Relaxed structures: Fm-3m Th(111) on P63/mmc Ti2AlC(0001)

3 cells of Th(111) on 4 of Ti2AlC(0001), with [11-2] along [11-20]; the film is strained by −0.8% and −0.8% in the plane and +0.8% along its normal. The learned potential PET-MAD placed the film on the substrate, for up to three pairs of terminations. DFT then relaxed up to 6 Å on each side of the interface, with the rest of the substrate held and the rest of the film rigid, and the same atoms of each slab alone.

The interface (Al8C8Th12Ti16), relaxed in r2SCAN+rVV10:
44
Lattice="6.104 0 0 -3.052 5.2862 0 0 0 35.84" pbc="T T F"
Al 0.006 1.76 6.613
Al 3.058 1.76 6.613
Al -1.52 4.403 6.613
Al 1.532 4.403 6.613
Ti 1.527 0.881 8.846
Ti 4.579 0.881 8.846
Ti 0.001 3.524 8.846
Ti 3.053 3.524 8.846
C -1.525 2.642 10.009
C 1.527 2.642 10.009
C -3.051 5.285 10.009
C 0.001 5.285 10.009
Ti 0.001 1.762 11.155
Ti 3.053 1.762 11.155
Ti -1.525 4.405 11.155
Ti 1.527 4.405 11.155
Al 1.526 0.881 13.404
Al 4.578 0.881 13.404
Al 0 3.524 13.404
Al 3.052 3.524 13.404
Ti -0.004 1.756 15.68
Ti 3.049 1.764 15.672
Ti -1.536 4.408 15.677
Ti 1.53 4.409 15.679
C 0.006 0.001 16.839
C 3.052 0.001 16.818
C 1.521 2.648 16.825
C 4.565 2.635 16.825
Ti -0.035 3.521 17.934
Ti 1.551 0.903 17.969
Ti 4.58 0.863 17.984
Ti 3.049 3.522 17.989
Th 0.521 0.096 20.783
Th 3.577 1.94 20.8
Th 0.66 3.679 20.786
Th 2.619 0.102 23.648
Th -0.422 1.883 23.64
Th 2.641 3.644 23.723
Th 4.684 0.138 26.574
Th 1.632 1.901 26.574
Th -1.42 3.663 26.574
Th 0.619 0.166 29.318
Th 3.671 1.928 29.318
Th 0.619 3.69 29.318

The strained slab of Fm-3m Th(111) alone (Th12), relaxed in r2SCAN+rVV10:
12
Lattice="6.104 0 0 -3.052 5.2862 0 0 0 21.6" pbc="T T F"
Th 0.329 0.438 6.521
Th 3.381 2.2 6.521
Th 0.329 3.962 6.521
Th 2.349 0.404 9.377
Th -0.704 2.166 9.377
Th 2.349 3.929 9.377
Th 4.405 0.44 12.245
Th 1.353 2.202 12.245
Th -1.699 3.964 12.245
Th 0.341 0.467 14.989
Th 3.393 2.229 14.989
Th 0.341 3.991 14.989

The interface (Al8C8Th12Ti16), relaxed in r2SCAN+rVV10:
44
Lattice="6.104 0 0 -3.052 5.2862 0 0 0 35.84" pbc="T T F"
Ti 0.001 1.76 6.668
Ti 3.053 1.76 6.668
Ti -1.525 4.403 6.668
Ti 1.527 4.403 6.668
C -1.524 2.64 7.819
C 1.528 2.64 7.819
C -3.05 5.283 7.819
C 0.002 5.283 7.819
Ti 1.529 0.878 8.967
Ti 4.581 0.878 8.967
Ti 0.003 3.522 8.967
Ti 3.055 3.522 8.967
Al 0 1.762 11.225
Al 3.052 1.762 11.225
Al -1.526 4.405 11.225
Al 1.526 4.405 11.225
Ti 1.528 0.878 13.501
Ti 4.577 0.88 13.501
Ti 0 3.523 13.502
Ti 3.054 3.522 13.499
C 6.092 0.004 14.644
C 1.536 2.63 14.648
C -1.522 2.65 14.65
C -0.001 5.281 14.649
Ti 0.003 1.773 15.795
Ti 3.086 1.751 15.804
Ti -1.556 4.432 15.803
Ti 1.516 4.373 15.793
Al 4.859 0.608 18.058
Al 1.668 1.089 18.081
Al 3.085 3.435 18.081
Al -0.249 3.668 18.058
Th 3.949 1.651 20.764
Th 1.099 3.365 20.762
Th -2.071 5.02 20.771
Th -0.047 1.543 23.716
Th 3.003 3.292 23.715
Th -0.031 5.067 23.732
Th 2.008 1.545 26.592
Th -1.044 3.307 26.592
Th 2.008 5.069 26.592
Th 4.047 1.573 29.335
Th 0.995 3.335 29.335
Th -2.057 5.097 29.335
